Relaxed point defects in SiB3 (Imma)

Each is one defect in a periodic cell, named by the atoms that it adds and removes. Nearby atoms may have rearranged, and its site needn't be the most stable one. Unless it was free, the lattice is the bulk crystal's, which may come from another functional.

Fe in place of one Si atom (B96FeSi31, charge -4, atomic moments summing to 1.9 μB), loosely relaxed in r2SCAN:
128
Lattice="8.3634 0 6.2053 -8.3634 0 6.2053 0 -12.5546 0" pbc="T T T"
Fe 0.011 -10.418 0.014
Si -0.006 -8.188 0.032
B -0.006 -11.674 1.619
B 0.002 -7.173 1.711
B 0.007 -5.391 1.693
B -0.011 -0.891 1.678
B -1.474 -12.545 2.121
B 1.46 -12.549 2.12
B -1.465 -6.286 2.146
B 1.471 -6.291 2.146
Si -1.949 -3.138 2.703
Si 1.944 -3.134 2.707
B -0.923 -11.137 3.06
B 0.922 -11.147 3.057
Si 4.153 -8.23 3.08
B -0.931 -7.671 3.117
B 0.919 -7.684 3.121
B 0.942 -4.856 3.09
B -0.923 -4.843 3.086
Si -4.147 -4.341 3.111
Si 4.143 -1.939 3.109
B -0.947 -1.414 3.079
B 0.921 -1.427 3.077
Si -1.929 -9.414 3.464
Si 1.925 -9.416 3.457
B -1.469 -0.017 4.039
B 1.458 -0.021 4.036
B -1.462 -6.243 4.06
B 1.464 -6.249 4.062
B -0.002 -11.678 4.485
B -0.003 -7.134 4.524
B 0.003 -5.327 4.492
B -0.008 -0.932 4.474
B -4.179 -11.691 4.782
B 4.175 -11.692 4.782
B -4.173 -7.141 4.778
B 4.171 -7.143 4.776
B -4.173 -5.338 4.816
B 4.181 -5.34 4.815
B -4.18 -0.939 4.813
B 4.167 -0.941 4.813
B -5.637 -6.258 5.248
B 5.642 -6.264 5.244
B -2.709 -6.249 5.242
B 2.715 -6.248 5.242
B -2.714 -0.026 5.232
B 2.703 -0.024 5.232
B -5.643 -0.02 5.252
B 5.634 -0.027 5.255
Si -2.244 -9.423 5.773
Si 2.241 -9.417 5.777
Si -6.168 -9.417 5.917
Si 6.176 -9.431 5.918
B -3.245 -11.152 6.176
B -5.099 -11.118 6.182
B 3.243 -11.141 6.173
B 5.098 -11.131 6.183
Si 0.024 -10.617 6.213
Si -0.028 -8.223 6.222
B -5.103 -7.714 6.17
B -3.244 -7.695 6.17
B 3.242 -7.686 6.173
B 5.102 -7.727 6.168
B -5.096 -4.86 6.228
B -3.236 -4.869 6.224
B 3.254 -4.859 6.224
B 5.115 -4.875 6.223
Si -8.32 -4.337 6.193
Si 0.034 -4.334 6.197
Si -0.039 -1.923 6.188
Si 8.319 -1.95 6.188
B -5.11 -1.412 6.22
B -3.246 -1.421 6.219
B 3.222 -1.409 6.216
B 5.086 -1.427 6.223
Si -6.112 -3.142 6.603
Si -2.237 -3.14 6.596
Si 2.233 -3.142 6.592
Si 6.109 -3.141 6.603
B -5.64 -12.531 7.154
B -2.711 -12.533 7.159
B 2.697 -12.529 7.157
B 5.627 -12.537 7.153
B -5.636 -6.308 7.159
B -2.706 -6.309 7.16
B 2.715 -6.305 7.161
B 5.643 -6.313 7.158
B -4.173 -11.621 7.587
B 4.167 -11.621 7.585
B -4.173 -7.222 7.582
B 4.176 -7.223 7.582
B -4.168 -5.416 7.62
B 4.181 -5.417 7.62
B -4.176 -0.87 7.615
B 4.158 -0.871 7.615
B -0.005 -11.61 7.944
B 0.003 -7.228 7.936
B 0.008 -5.418 7.891
B -0.01 -0.862 7.895
B -1.468 -12.528 8.359
B 1.455 -12.533 8.359
B -1.459 -6.31 8.353
B 1.468 -6.314 8.354
Si -1.94 -3.144 8.898
Si 1.937 -3.141 8.897
Si -4.119 -10.608 9.293
Si 4.181 -10.608 9.29
Si 4.146 -8.228 9.288
B -0.92 -4.855 9.28
B 0.941 -4.868 9.283
Si -4.139 -4.34 9.316
Si 4.138 -1.939 9.314
B -0.945 -1.418 9.286
B 0.921 -1.43 9.281
B 0.924 -11.158 9.374
B -0.922 -11.146 9.376
B -0.931 -7.689 9.354
B 0.928 -7.7 9.356
Si -1.915 -9.422 9.804
Si 1.915 -9.427 9.802
B -1.462 -6.245 10.27
B 1.468 -6.249 10.273
B -1.467 -0.038 10.283
B 1.457 -0.042 10.283
B 0.005 -5.324 10.69
B -0.007 -0.963 10.691
B -0.004 -11.735 10.814
B 0 -7.111 10.755

Fe in place of one Si atom (B96FeSi31, charge -1, atomic moments summing to 2.7 μB), loosely relaxed in r2SCAN:
128
Lattice="8.3634 0 6.2053 -8.3634 0 6.2053 0 -12.5546 0" pbc="T T T"
Si -0.002 -8.203 0.029
B -0.002 -11.687 1.658
B 0 -7.181 1.708
B 0.001 -5.394 1.69
B -0.003 -0.897 1.673
B 1.466 -12.551 2.115
B -1.471 -12.55 2.117
B -1.466 -6.287 2.139
B 1.466 -6.288 2.141
Si -1.944 -3.138 2.705
Si 1.941 -3.139 2.705
B -0.925 -11.138 3.068
B 0.923 -11.137 3.066
B -0.926 -7.68 3.113
B 0.922 -7.678 3.116
B -0.931 -4.855 3.089
B 0.929 -4.854 3.091
Si -4.181 -4.333 3.117
Si 4.189 -4.333 3.117
Si -4.195 -1.945 3.113
Si 4.182 -1.945 3.113
B -0.934 -1.421 3.081
B 0.93 -1.42 3.079
Si -1.931 -9.413 3.471
Si 1.929 -9.414 3.472
B -1.464 -0.017 4.045
B 1.462 -0.019 4.043
B -1.462 -6.248 4.065
B 1.458 -6.249 4.068
B 0 -11.675 4.49
B -0.003 -7.139 4.524
B -0.003 -5.333 4.493
B -0.001 -0.924 4.473
B -4.177 -11.687 4.782
B 4.178 -11.687 4.783
B -4.174 -7.141 4.78
B 4.168 -7.14 4.78
B -4.178 -5.34 4.816
B 4.173 -5.34 4.816
B -4.175 -0.935 4.811
B 4.174 -0.935 4.811
B -5.638 -6.257 5.244
B 5.635 -6.259 5.241
B -2.714 -6.249 5.237
B 2.71 -6.248 5.239
B -5.637 -0.02 5.247
B -2.713 -0.022 5.229
B 2.711 -0.021 5.227
B 5.635 -0.022 5.249
Si -2.245 -9.419 5.786
Si 2.243 -9.417 5.786
Si -6.145 -9.408 5.919
Si 6.143 -9.409 5.92
B -5.094 -11.123 6.186
B -3.247 -11.145 6.18
B 3.246 -11.146 6.178
B 5.091 -11.122 6.189
Si 0.004 -10.609 6.213
Si -0.006 -8.223 6.225
B -5.094 -7.708 6.178
B -3.245 -7.685 6.177
B 3.242 -7.686 6.179
B 5.091 -7.707 6.175
B -5.103 -4.867 6.225
B -3.246 -4.863 6.22
B 3.245 -4.863 6.221
B 5.102 -4.866 6.222
Si 0.004 -4.331 6.193
Si -0.006 -1.931 6.182
B -5.099 -1.417 6.217
B -3.24 -1.412 6.214
B 3.236 -1.414 6.212
B 5.095 -1.416 6.219
Si -6.106 -3.14 6.604
Si -2.241 -3.14 6.588
Si 2.24 -3.139 6.595
Si 6.103 -3.141 6.603
B -5.633 -12.535 7.156
B -2.71 -12.536 7.163
B 2.706 -12.535 7.161
B 5.628 -12.537 7.159
B -5.635 -6.302 7.169
B -2.71 -6.299 7.166
B 2.71 -6.298 7.168
B 5.635 -6.303 7.167
B -4.172 -11.621 7.589
B 4.167 -11.622 7.589
B -4.17 -7.216 7.587
B 4.17 -7.217 7.587
B -4.172 -5.41 7.623
B 4.174 -5.41 7.623
B -4.171 -0.872 7.617
B 4.165 -0.872 7.618
B -0.002 -11.614 7.932
B 0 -7.226 7.936
B 0.001 -5.415 7.891
B -0.002 -0.864 7.889
B -1.463 -12.535 8.348
B 1.458 -12.537 8.346
B -1.461 -6.304 8.349
B 1.461 -6.306 8.351
Si -1.937 -3.145 8.898
Si 1.934 -3.146 8.891
Si -4.156 -10.606 9.292
Si 4.164 -10.605 9.291
Si -4.177 -8.224 9.29
Si 4.165 -8.225 9.29
B -0.93 -4.864 9.286
B 0.929 -4.863 9.288
B -0.934 -1.428 9.281
B 0.93 -1.427 9.28
B -0.923 -11.151 9.359
B 0.922 -11.15 9.357
B -0.926 -7.693 9.353
B 0.924 -7.692 9.354
Si -1.914 -9.421 9.798
Si 1.912 -9.422 9.799
B -1.466 -6.247 10.277
B 1.463 -6.249 10.279
B -1.466 -0.044 10.281
B 1.464 -0.046 10.28
B -0.002 -5.33 10.693
B -0.001 -0.972 10.686
B 0 -11.762 10.755
B -0.003 -7.118 10.756
Fe 0 -10.477 12.395
Si 0.004 -4.336 12.396
Si -0.007 -1.965 12.388

Fe in place of one Si atom (B96FeSi31, charge +1, atomic moments summing to 2.8 μB), loosely relaxed in r2SCAN:
128
Lattice="8.3634 0 6.2053 -8.3634 0 6.2053 0 -12.5546 0" pbc="T T T"
Si -0.002 -8.217 0.016
B -0.001 -7.21 1.717
B 0 -5.408 1.682
B -0.003 -0.895 1.673
B -0.004 -11.694 1.774
B -1.477 -12.544 2.137
B 1.471 -12.544 2.134
B -1.466 -6.298 2.135
B 1.465 -6.3 2.137
Si -1.942 -3.142 2.702
Si 1.939 -3.142 2.701
B -0.941 -11.127 3.111
B 0.937 -11.126 3.107
B -0.931 -7.685 3.121
B 0.927 -7.684 3.123
B -0.93 -4.863 3.081
B 0.927 -4.862 3.083
Si -4.182 -4.335 3.118
Si 4.187 -4.337 3.118
Si -4.193 -1.948 3.118
Si 4.18 -1.948 3.118
B -0.936 -1.421 3.089
B 0.932 -1.42 3.086
Si -1.939 -9.405 3.501
Si 1.936 -9.406 3.502
B -1.465 -6.25 4.066
B 1.46 -6.252 4.068
B -1.472 -0.014 4.067
B 1.47 -0.015 4.064
B 0 -11.672 4.515
B -0.003 -7.141 4.524
B -0.002 -5.338 4.49
B 0 -0.915 4.48
B -4.198 -11.675 4.787
B 4.198 -11.676 4.787
B -4.176 -7.143 4.783
B 4.172 -7.145 4.782
B -4.183 -5.341 4.815
B 4.178 -5.342 4.814
B -4.186 -0.932 4.813
B 4.185 -0.933 4.813
B -5.643 -6.258 5.243
B -2.716 -6.25 5.237
B 2.712 -6.251 5.239
B 5.64 -6.26 5.24
B -5.648 -0.025 5.248
B -2.73 -0.013 5.24
B 2.727 -0.012 5.238
B 5.646 -0.027 5.251
Si -2.248 -9.416 5.809
Si 2.247 -9.415 5.806
Si -6.134 -9.384 5.852
Si 6.137 -9.392 5.851
B -5.127 -11.14 6.194
B -3.265 -11.132 6.191
B 3.261 -11.134 6.188
B 5.123 -11.139 6.197
Fe -8.342 -10.638 6.203
Si 0.005 -10.591 6.216
Si -0.007 -8.211 6.224
B -5.088 -7.691 6.186
B -3.243 -7.683 6.184
B 3.241 -7.686 6.186
B 5.088 -7.692 6.185
B -5.109 -4.867 6.222
B -3.253 -4.861 6.218
B 3.251 -4.862 6.218
B 5.108 -4.866 6.22
Si 0.001 -4.333 6.189
Si 0.001 -1.937 6.182
B -5.108 -1.418 6.221
B -3.26 -1.409 6.22
B 3.255 -1.411 6.219
B 5.104 -1.418 6.224
Si -6.113 -3.142 6.604
Si -2.25 -3.135 6.595
Si 2.248 -3.135 6.591
Si 6.11 -3.143 6.602
B -5.644 -12.539 7.164
B -2.728 -12.528 7.166
B 2.723 -12.527 7.165
B 5.639 -12.541 7.167
B -5.639 -6.3 7.17
B -2.713 -6.293 7.167
B 2.712 -6.293 7.169
B 5.639 -6.302 7.167
B -4.192 -11.615 7.598
B 4.186 -11.615 7.598
B -4.17 -7.21 7.591
B 4.171 -7.21 7.591
B -4.177 -5.406 7.624
B 4.177 -5.405 7.623
B -4.184 -0.87 7.627
B 4.177 -0.871 7.627
B -0.002 -11.614 7.914
B 0 -7.213 7.924
B 0 -5.407 7.89
B -0.002 -0.859 7.884
B -1.47 -12.533 8.334
B 1.465 -12.534 8.333
B -1.463 -6.297 8.344
B 1.462 -6.298 8.346
Si -1.941 -3.147 8.894
Si 1.939 -3.147 8.897
B -0.935 -11.138 9.324
B 0.932 -11.138 9.323
Si -4.169 -10.599 9.297
Si 4.175 -10.599 9.296
Si -4.184 -8.215 9.289
Si 4.174 -8.214 9.29
B -0.927 -7.687 9.332
B 0.924 -7.686 9.333
B -0.929 -4.862 9.29
B 0.928 -4.862 9.292
B -0.936 -1.43 9.275
B 0.932 -1.43 9.274
Si -1.921 -9.411 9.73
Si 1.919 -9.412 9.728
B -1.466 -6.253 10.274
B 1.462 -6.255 10.275
B -1.473 -0.042 10.268
B 1.471 -0.044 10.266
B -0.001 -11.784 10.642
B -0.003 -7.134 10.734
B -0.002 -5.336 10.693
B -0.001 -0.979 10.686
Si 0.005 -4.348 12.394
Si -0.008 -1.978 12.39

Fe in place of one Si atom (B96FeSi31, charge -3, atomic moments summing to 3.8 μB), loosely relaxed in r2SCAN:
128
Lattice="8.3634 0 6.2053 -8.3634 0 6.2053 0 -12.5546 0" pbc="T T T"
Si 0.003 -10.609 0.016
Si -0.024 -8.221 0.018
B -0.002 -11.639 1.71
B 0.002 -7.195 1.713
B -0.007 -5.389 1.682
B -0.014 -0.889 1.68
B -1.468 -12.54 2.141
B -1.463 -6.291 2.142
B 1.458 -6.277 2.129
B 1.453 -0.002 2.124
Si -1.945 -3.138 2.706
Si 1.939 -3.139 2.694
B -0.914 -11.153 3.118
B 0.949 -11.16 3.097
Si -4.149 -10.609 3.088
Si 4.014 -10.6 3.094
Si 3.993 -8.228 3.092
B -0.915 -7.676 3.119
B 0.952 -7.677 3.103
B -0.931 -4.854 3.086
B 0.927 -4.851 3.082
Si -4.155 -4.334 3.115
Si -4.185 -1.945 3.115
Si 4.16 -1.942 3.115
B -0.938 -1.419 3.086
B 0.92 -1.43 3.077
Fe 1.979 -9.422 3.421
Si -1.908 -9.415 3.514
B -1.459 -6.25 4.066
B 1.465 -6.242 4.059
B -1.46 -0.027 4.067
B 1.464 -0.036 4.056
B 0.015 -11.694 4.51
B 0.013 -7.138 4.514
B 0 -5.329 4.49
B -0.001 -0.948 4.488
B -4.174 -11.688 4.787
B 4.184 -11.696 4.774
B -4.178 -7.145 4.787
B 4.182 -7.135 4.773
B -4.172 -5.339 4.815
B 4.188 -5.334 4.821
B -4.173 -0.94 4.814
B 4.185 -0.943 4.82
B -2.712 -6.257 5.247
B 5.646 -6.253 5.238
B -5.638 -6.25 5.239
B 2.722 -6.243 5.246
B -5.638 -0.026 5.236
B -2.713 -0.023 5.248
B 2.721 -0.031 5.245
B 5.645 -0.026 5.24
Si 6.107 -9.419 5.74
Si -6.117 -9.415 5.835
Si -2.233 -9.418 5.813
Si 2.272 -9.416 5.781
B -5.106 -11.147 6.187
B -3.251 -11.144 6.196
B 3.255 -11.148 6.192
B 5.11 -11.146 6.177
Si 0.057 -10.606 6.209
Si 0.025 -8.224 6.214
B -5.11 -7.681 6.189
B -3.254 -7.694 6.194
B 3.251 -7.68 6.189
B 5.108 -7.693 6.174
B -5.101 -4.856 6.218
B -3.241 -4.864 6.221
B 3.259 -4.857 6.229
B 5.121 -4.864 6.225
Si 0.017 -4.336 6.195
Si -0.013 -1.942 6.192
B -5.107 -1.417 6.215
B -3.249 -1.419 6.224
B 3.252 -1.416 6.227
B 5.113 -1.421 6.226
Si -6.118 -3.138 6.597
Si -2.237 -3.14 6.609
Si 2.243 -3.138 6.605
Si 6.121 -3.14 6.606
B -5.647 -12.544 7.154
B -2.718 -12.533 7.171
B 2.723 -12.536 7.174
B 5.646 -12.536 7.164
B -5.644 -6.286 7.157
B -2.715 -6.302 7.169
B 2.726 -6.296 7.174
B 5.65 -6.301 7.163
B -4.184 -11.625 7.607
B 4.188 -11.626 7.594
B -4.182 -7.206 7.606
B 4.189 -7.21 7.593
B -4.175 -5.407 7.62
B 4.192 -5.406 7.625
B -4.182 -0.87 7.62
B 4.185 -0.874 7.625
B 0.005 -11.616 7.918
B 0.006 -7.217 7.921
B 0.006 -5.413 7.89
B 0 -0.864 7.889
B -1.461 -12.522 8.349
B -1.458 -6.308 8.349
B 1.467 -12.534 8.351
B 1.47 -6.301 8.353
Si -1.937 -3.138 8.904
Si 1.94 -3.139 8.915
B -0.926 -11.115 9.327
B 0.933 -11.145 9.327
Si 4.184 -8.225 9.293
B -0.929 -7.713 9.326
B 0.93 -7.693 9.331
B -0.925 -4.864 9.286
B 0.935 -4.866 9.291
Si -4.157 -4.337 9.32
B -0.931 -1.408 9.288
B 0.927 -1.417 9.288
Si -2.008 -9.416 9.618
Si 1.94 -9.418 9.713
B -1.462 -6.264 10.263
B 1.467 -6.254 10.27
B -1.462 -0.012 10.265
B 1.466 -0.025 10.268
B 0.005 -11.684 10.725
B 0.002 -7.149 10.726
B 0.001 -5.344 10.694
B -0.001 -0.933 10.694
Si 0.008 -4.332 12.391
Si -0.022 -1.946 12.39
